Relaxed structures from a DFT study of the aqueous cleavage of the W-O bond of WO2(OH)-OWO2OH (a cluster model of WO3) by HBr; 3 further explicit waters, its parts already together

They can include metastable forms and fragments. Learned potentials proposed many of the starting structures.

The reactants' complex (1 Br, 9 H, 10 O and 2 W atoms, singlet), relaxed in B3LYP-D4 in a continuum of water:
22
pbc="F F F"
O -0.965 -3.11 2.248
W -0.469 -1.508 1.819
O -1.376 -0.351 2.774
O 1.352 -1.325 2.204
O -0.8 -1.196 0.033
W -0.931 0.143 -1.423
O -2.504 -0.28 -1.983
O -1.201 1.568 -0.441
O -0.202 0.947 -3.001
Br 2.485 1.726 1.896
O -0.055 -1.707 -2.47
O 1.338 0.273 -0.893
O -0.694 2.061 1.992
H 1.764 -0.417 2.207
H -0.485 0.619 -3.87
H -0.928 1.954 0.993
H 0.758 -1.56 -2.983
H 0.126 -2.466 -1.888
H 1.866 0.669 -1.605
H 1.623 0.726 -0.064
H -1.014 1.2 2.417
H 0.312 2.035 2.038

The products' complex (1 Br, 9 H, 10 O and 2 W atoms, singlet), relaxed in B3LYP-D4 in a continuum of water:
22
pbc="F F F"
O 0.598 -2.204 0.027
W -0.38 -2.023 -1.404
O 0.492 -2.833 -2.655
O -1.83 -0.87 -0.034
O -0.253 -0.218 -2.073
W 0.779 1.819 1.729
O -0.174 3.226 2.051
O 1.675 1.589 3.184
O 1.916 0.103 0.728
Br 2.657 3.091 0.475
O -0.197 1.826 -0.329
O -0.523 0.387 1.918
O -1.925 -3.143 -1.429
H -1.373 -0.338 0.676
H 2.514 0.278 -0.017
H 0.282 -0.086 -2.875
H -0.209 2.646 -0.844
H -0.158 1.07 -0.973
H -0.274 -0.328 2.528
H -2.461 -0.274 -0.468
H 1.429 -0.73 0.514
H -2.585 -2.988 -0.732

An intermediate (1 Br, 9 H, 10 O and 2 W atoms, singlet), relaxed in B3LYP-D4 in a continuum of water:
22
pbc="F F F"
O 0.771 -2.495 0.668
W 1.492 -1.104 1.44
O 2.138 -1.607 2.967
O 2.907 -0.449 0.42
O 0.19 0.19 1.702
W -0.774 1.708 0.936
O -1.365 2.382 2.413
O 0.545 2.733 0.503
O -2.414 0.107 1.001
Br -2.54 2.915 -0.503
O -0.419 0.609 -1.016
O -1.555 -1.814 -0.636
O 2.157 0.483 -1.927
H 2.712 -0.144 -0.519
H -3.329 0.381 0.83
H 2.282 -0.076 -2.712
H 0.513 0.578 -1.349
H -0.793 -0.302 -1.096
H -0.789 -2.276 -0.227
H -2.029 -2.46 -1.181
H -2.248 -0.702 0.443
H 2.546 1.343 -2.155

An intermediate (1 Br, 9 H, 10 O and 2 W atoms, singlet), relaxed in B3LYP-D4 in a continuum of water:
22
pbc="F F F"
O 1.038 -0.968 -1.639
W -0.613 -0.454 -1.448
O -1.57 -1.882 -1.65
O -0.866 0.406 -3.141
O -0.584 -0.47 0.574
W 0.876 -0.294 2.31
O -0.442 0.32 3.245
O 2.184 -0.38 3.433
O 1.381 1.306 1.32
Br 0.218 -2.794 2.574
O -0.025 1.674 -0.886
O 2.276 -1.195 0.733
O -2.595 0.604 -0.883
H -1.761 0.628 -3.444
H 1.943 -1.16 -0.2
H -1.48 -0.503 0.948
H 0.553 1.672 -0.071
H 0.44 2.17 -1.578
H 2.594 -2.101 0.876
H 2.335 1.449 1.205
H -3.359 0.397 -1.446
H -2.544 1.574 -0.835

A reactant or product on its own (1 Br, 1 H, 3 O and 1 W atoms, singlet), relaxed in B3LYP-D4 in a continuum of water:
6
pbc="F F F"
O -1.53 -0.981 0.228
W -0.244 0.157 0.254
O -0.018 0.665 1.882
O 1.354 -0.583 -0.364
Br -0.936 2.109 -1.055
H 1.374 -1.367 -0.944
